Relaxed structures: amorphous Hf85Si15 oxynitride with 50% N

A learned potential made each cell by melting and quenching, and DFT then relaxed it at 0 K.

A cell of the glass, with its volume free (Hf34N32O32Si6), relaxed in r2SCAN+rVV10:
104
Lattice="10.9941 0 0 0 10.9941 0 0 0 10.9941" pbc="T T T"
N 9.986 8.325 0.109
O 4.752 9.922 0.15
O 5.343 1.666 0.257
Hf 1.048 8.086 0.347
Hf 10.234 2.02 0.571
N 6.772 5.474 0.58
Hf 8.388 6.828 0.606
Si 6.314 9.875 0.704
N 6.926 8.314 0.84
Hf 2.532 10.859 0.827
N 8.202 2.587 0.853
N 1.049 6.076 1.029
N 1.023 1.11 1.539
N 9.492 0.213 1.608
Hf 5.457 6.888 1.603
Si 5.163 1.296 1.844
N 3.391 4.417 1.857
N 3.446 7.311 1.906
Si 2.506 5.886 1.987
N 1.382 9.396 2.038
Hf 1.989 2.855 2.125
Hf 7.473 4.121 2.055
N 10.965 3.499 2.217
N 6.159 10.833 2.154
N 3.561 0.977 2.381
N 8.761 5.863 2.37
Hf 7.844 1.155 2.509
N 5.965 2.535 2.694
Hf 0.072 10.853 2.911
Hf 10.749 5.765 3.085
N 6.093 5.332 3.164
O 6.043 7.824 3.308
Hf 4.686 3.958 3.429
Hf 2.634 8.371 3.487
N 8.539 2.996 3.649
N 1.814 6.043 3.603
Si 10.263 3.016 3.737
O 8.166 8.662 3.89
Hf 7.595 6.599 3.978
O 4.219 9.475 3.994
Hf 6.349 9.765 4.044
Si 3.019 1.043 4.134
N 2.535 2.721 4.082
N 7.741 0.286 4.331
O 1.713 0.012 4.371
N 10.532 1.506 4.494
N 9.895 6.927 4.641
N 10.81 4.353 4.72
O 10.463 9.698 4.82
Hf 1.915 4.552 5.049
Si 9.37 8.506 5.005
O 4.059 4.81 5.192
N 3.973 0.645 5.426
Hf 8.354 1.842 5.391
N 2.561 8.096 5.548
O 6.358 2.485 6.009
N 7.723 5.808 5.967
O 5.313 7.844 5.964
Hf 0.217 0.319 6.051
Hf 3.988 9.52 6.114
O 6.066 10.313 6.14
Hf 9.817 5.311 6.313
Hf 3.908 6.382 6.426
O 8.361 8.667 6.372
N 1.951 5.682 6.706
O 9.307 0.62 6.904
N 8.841 3.428 6.853
Hf 4.988 1.256 7.019
Hf 6.917 4.083 7.069
O 10.359 7.11 7.236
Hf 6.896 7.31 7.189
Hf 1.378 7.591 7.232
O 0.918 9.712 7.305
O 5.483 5.761 7.614
Hf 7.586 10.302 7.608
N 0.938 1.579 7.659
O 3.911 2.714 7.748
O 3.36 7.823 7.958
O 3.742 10.557 7.97
O 10.799 4.523 8.117
O 6.612 0.876 8.333
Hf 10.138 2.549 8.254
O 6.163 8.972 8.379
O 8.972 9.419 8.832
Hf 2.347 2.752 8.895
Hf 1.688 10.722 8.879
N 6.657 3.658 9.044
N 7.694 6.718 9.015
Hf 9.639 7.473 9.069
O 0.82 7.126 9.344
Hf 4.354 8.754 9.489
O 9.1 1.519 9.688
O 2.481 4.506 9.724
Hf 6.121 5.552 9.691
Hf 0.614 5.147 10.043
O 2.609 1.189 10.121
Hf 7.025 1.968 10.145
O 0.281 3.042 10.11
O 0.13 10.961 10.192
N 2.376 9.326 10.253
O 9.696 5.785 10.376
O 4.779 7.009 10.357
Hf 9.342 10.216 10.71
O 7.312 10.779 10.725

A cell of the glass, with its volume free (Hf34N32O32Si6), relaxed in r2SCAN+rVV10:
104
Lattice="10.8679 0 0 0 10.8679 0 0 0 10.8679" pbc="T T T"
O 0.975 6.437 0.037
Hf 2.754 10.41 0.103
N 3.979 2.866 0.309
O 10.123 4.047 0.443
Hf 8.055 3.688 0.543
Hf 5.915 9.37 0.583
Hf 8.758 10.585 0.786
N 8.918 1.711 1.023
Hf 0.25 2.088 0.97
N 6.584 5.342 1.233
N 4.603 0.202 1.272
O 6.38 2.605 1.449
Hf 10.423 7.786 1.528
O 1.723 3.274 1.617
Hf 4.787 4.219 1.612
N 3.436 5.691 1.599
N 1.665 0.562 1.663
Hf 1.464 5.231 1.677
Hf 3.507 7.717 1.761
Hf 3.289 1.674 2.187
N 10.247 9.747 2.188
N 7.259 10.307 2.214
O 10.406 5.829 2.34
O 1.466 7.813 2.282
N 5.516 8.168 2.363
O 8.572 7.656 2.682
Hf 6.854 6.76 2.787
O 3.295 9.412 2.819
Hf 7.718 1.763 2.876
O 10.475 2.403 2.943
Hf 1.346 9.89 3.232
N 4.016 3.476 3.46
N 8.003 3.82 3.468
Hf 5.26 10.062 3.516
O 1.438 4.779 3.729
Hf 10.042 4.384 3.84
Hf 8.893 9.429 3.8
O 3.773 0.709 3.852
O 6.237 1.212 4.109
N 8.893 0.678 4.309
Si 10.363 1.514 4.336
Si 2.984 4.618 4.294
O 3.522 6.129 4.544
N 0.834 0.534 4.688
O 6.585 6.437 4.773
O 7.125 9.388 4.919
O 1.982 9.005 5.017
O 4.706 8.775 5.124
Hf 4.564 1.97 5.243
N 10.211 8.732 5.194
Hf 7.221 4.624 5.298
N 10.451 2.887 5.351
N 9.289 5.322 5.474
O 2.778 3.868 5.788
Hf 3.183 7.666 5.845
Hf 7.502 0.537 5.896
O 5.567 3.562 6.124
O 5.527 0.354 6.202
Hf 1.429 2.041 6.155
Hf 10.249 7.008 6.359
Hf 6.313 8.121 6.365
N 3.205 1.19 6.517
O 1.42 6.429 6.466
Hf 0.817 9.862 6.485
N 8.034 2.173 6.932
O 4.776 6.831 7.011
Hf 9.557 3.647 7.074
N 7.492 4.669 7.4
N 0.513 0.796 7.54
N 8.035 7.446 7.499
O 8.013 10.336 7.541
Hf 2.272 4.847 7.571
N 0.838 3.468 7.743
N 2.672 9.061 7.683
Hf 4.189 10.774 7.716
N 10.759 8.524 7.874
O 5.465 9.067 7.971
Hf 5.884 3.584 8.162
N 9.986 5.636 8.159
Si 8.243 5.911 8.217
O 5.75 1.545 8.482
O 3.57 3.483 8.585
Si 0.406 2.04 8.676
Hf 8.063 1.133 8.814
Hf 9.01 8.892 8.829
O 2.764 6.372 8.868
O 9.699 2.458 8.999
Hf 4.618 7.458 9.034
Hf 1.486 8.059 9.093
O 5.442 5.36 9.452
N 3.642 0.768 9.566
O 9.473 10.706 9.704
Si 3.061 2.4 9.784
O 7.109 2.874 9.84
N 8.038 5.433 9.941
N 1.382 2.127 10.045
Hf 10.085 5.774 10.16
N 6.322 7.671 10.286
N 6.961 10.761 10.333
Si 6.567 6.048 10.511
N 9.504 7.805 10.549
O 1.14 9.372 10.482
Hf 5.575 1.423 10.657
N 3.809 8.584 10.749

A cell of the glass, with its volume free (Hf34N32O32Si6), relaxed in r2SCAN+rVV10:
104
Lattice="10.8638 0 0 0 10.8638 0 0 0 10.8638" pbc="T T T"
N 9.404 1.049 -0.001
Hf 8.151 2.613 0.022
Hf 6.838 7.907 0.058
N 9.73 3.974 0.537
N 7.122 9.864 0.507
O 4.213 1.907 0.69
O 6.538 4.043 0.742
Hf 1.675 6.408 0.662
N 8.744 7.18 0.779
N 1.567 2.381 0.92
O 1.449 10.563 0.858
Si 0.269 9.475 1.106
O 4.278 10.296 1.351
N 5.454 7.5 1.467
O 7.269 1.609 1.746
Hf 5.162 5.541 1.715
Hf 9.077 5.446 1.804
O 0.871 8.093 1.785
Hf 2.909 0.895 1.938
O 2.999 5.697 2.084
O 0.237 5.596 2.196
N 9.946 9.923 2.189
Hf 0.214 3.229 2.279
Hf 7.74 10.491 2.365
N 7.181 5.568 2.707
Hf 6.82 3.36 2.805
Hf 4.732 8.792 2.886
O 9.042 3.365 3.111
N 0.51 1.348 3.187
O 5.011 4.184 3.295
Hf 10.366 7.937 3.449
Si 10.461 10.845 3.549
N 8.285 8.478 3.571
N 6.017 10.265 3.611
N 3.421 1.772 3.738
Si 7.52 6.903 3.719
O 3.201 9.841 3.86
O 1.212 3.85 4.02
O 8.893 0.366 4.071
Hf 2.353 5.628 4.066
O 9.16 6.249 4.11
O 3.516 7.359 4.265
N 6.03 7.56 4.341
N 6.722 2.47 4.617
N 0.262 9.6 4.554
Hf 4.414 0.407 4.835
N 0.915 6.913 4.828
Hf 1.624 1.94 4.914
Hf 8.734 2.279 4.93
Hf 7.045 9.195 5.185
Hf 2.134 8.706 5.367
Hf 5.204 3.618 5.493
N 3.517 5.022 5.711
O 6.35 5.32 5.801
N 10.676 1.296 5.894
Hf 10.332 5.651 5.943
Hf 4.882 6.792 5.925
O 2.573 0.253 6.012
N 9.337 3.848 6.174
O 5.835 10.536 6.289
O 4.542 1.82 6.426
Hf 10.461 10.172 6.535
O 3.836 8.516 6.611
O 8.723 9.141 6.55
O 2.01 2.859 6.692
O 8.126 1.477 6.837
N 6.524 7.924 6.951
N 8.969 6.473 7.095
N 1.029 8.891 7.224
Hf 7.683 4.773 7.339
N 6.057 3.472 7.488
Si 8.127 7.862 7.531
Hf 9.918 2.214 7.573
Hf 2.598 4.576 7.597
O 0.669 5.156 7.573
Hf 6.297 1.361 7.661
Hf 2.99 1.331 7.855
Hf 5.282 9.32 7.961
O 3.969 6.098 8.11
O 9.97 0.239 8.34
N 6.854 10.428 8.745
N 4.37 0.172 8.835
N 3.54 3.143 8.89
O 8.843 3.558 8.853
O 0.461 2.672 9.012
O 1.706 0.228 9.066
O 6.96 5.501 9.096
Hf 1.48 9.072 9.136
N 8.414 8.195 9.189
Hf 5.695 3.996 9.447
Hf 10.607 4.615 9.544
O 5.248 7.893 9.532
Si 4.027 6.744 9.639
N 6.5 2.039 9.745
Hf 8.578 10.341 9.699
O 10.759 6.613 9.949
N 2.637 7.633 10.088
N 1.587 4.801 10.335
Si 9.612 7.691 10.28
Hf 0.501 1.219 10.424
N 10.577 9.146 10.388
Hf 5.459 0.394 10.609
N 4.373 5.335 10.621
Hf 3.06 3.527 10.797

A cell of the glass, with its volume free (Hf34N32O32Si6), relaxed in r2SCAN+rVV10:
104
Lattice="10.9772 0 0 0 10.9772 0 0 0 10.9772" pbc="T T T"
N 0.903 5.877 0.029
N 10.045 2.175 0.065
Hf 5.955 3.744 0.105
Hf 6.638 10.306 0.184
Hf 10.585 4.241 0.424
O 3.453 6.863 0.42
N 4.449 9.862 0.398
Si 8.437 1.978 0.612
O 4.079 4.403 0.794
N 1.525 3.364 0.944
N 7.865 3.574 0.93
Hf 0.701 1.446 1.062
O 6.122 5.794 1.107
Hf 7.491 7.247 1.081
Si 0.106 9.527 1.129
O 1.63 8.804 1.188
N 2.764 0.913 1.414
O 10.142 8.294 1.617
Hf 3.327 2.873 1.871
O 8.234 1.114 2.04
Hf 0.828 6.801 1.957
N 7.408 9.152 1.96
O 10.541 5.194 2.239
Hf 4.33 6.403 2.248
O 10.907 10.783 2.156
O 5.573 3.091 2.385
Hf 3.602 10.073 2.442
Hf 7.175 4.609 2.715
N 8.243 6.384 2.768
O 0.166 2.18 2.934
N 4.793 8.271 2.854
N 2.45 6.062 2.962
N 5.437 10.864 3.077
Hf 6.537 1.539 3.238
Si 6.17 9.267 3.166
Hf 8.926 8.261 3.598
Hf 9.859 0.741 3.744
N 5.486 5.469 3.828
O 2.198 9.984 3.816
O 3.144 3.031 3.929
N 0.098 7.267 4.029
N 8.444 3.739 4.066
Hf 9.751 5.388 4.155
O 9.979 9.814 4.353
O 8.012 0.973 4.632
Hf 1.236 2.742 4.604
N 7.043 8.86 4.576
Hf 1.768 6.215 4.831
O 5.89 2.332 4.998
Hf 6.496 6.751 5.14
Hf 4.707 4.032 5.233
N 0.48 4.524 5.179
Hf 0.963 9.319 5.222
N 0.087 1.165 5.328
N 8.595 6.815 5.26
Hf 7.745 2.994 5.909
O 3.336 5.453 5.937
O 2.212 7.847 5.98
Hf 7.128 10.603 6.055
N 6.553 4.697 6.179
N 5.368 10.057 6.682
O 5.367 7.12 6.843
O 10.664 9.037 6.813
N 1.771 10.557 6.807
Si 0.815 1.011 6.87
N 1.759 2.52 6.9
Hf 9.233 7.666 7.002
O 9.432 3.277 7.087
O 4.405 3.448 7.196
Hf 0.262 4.196 7.336
O 10.49 6.088 7.31
O 7.921 9.294 7.268
N 7.589 1.39 7.366
Hf 3.264 6.775 7.633
Hf 3.612 10.34 7.642
Si 3.203 2.627 7.937
Hf 6.106 5.308 8.071
N 10.77 0.8 8.229
Hf 6.202 8.64 8.223
O 1.768 5.347 8.294
N 7.59 6.815 8.285
N 4.027 1.196 8.37
O 4.155 8.533 8.639
Hf 0.426 9.737 8.681
Hf 6.157 1.501 8.806
Hf 9.32 2.008 8.828
N 1.708 7.927 8.9
N 4.338 5.709 9.052
N 9.894 8.186 9.12
O 6.607 3.639 9.154
Hf 0.25 6.589 9.213
O 10.483 4.068 9.279
O 5.845 10.493 9.263
O 2.783 3.151 9.429
O 2.362 10.387 9.547
Si 8.44 7.498 9.613
N 7.808 1.059 10.256
Hf 2.757 4.986 10.31
N 7.227 8.529 10.256
Hf 3.05 8.538 10.442
Hf 3.728 0.639 10.549
O 0.021 10.304 10.704
O 8.823 6.367 10.759
N 5.301 1.846 10.949
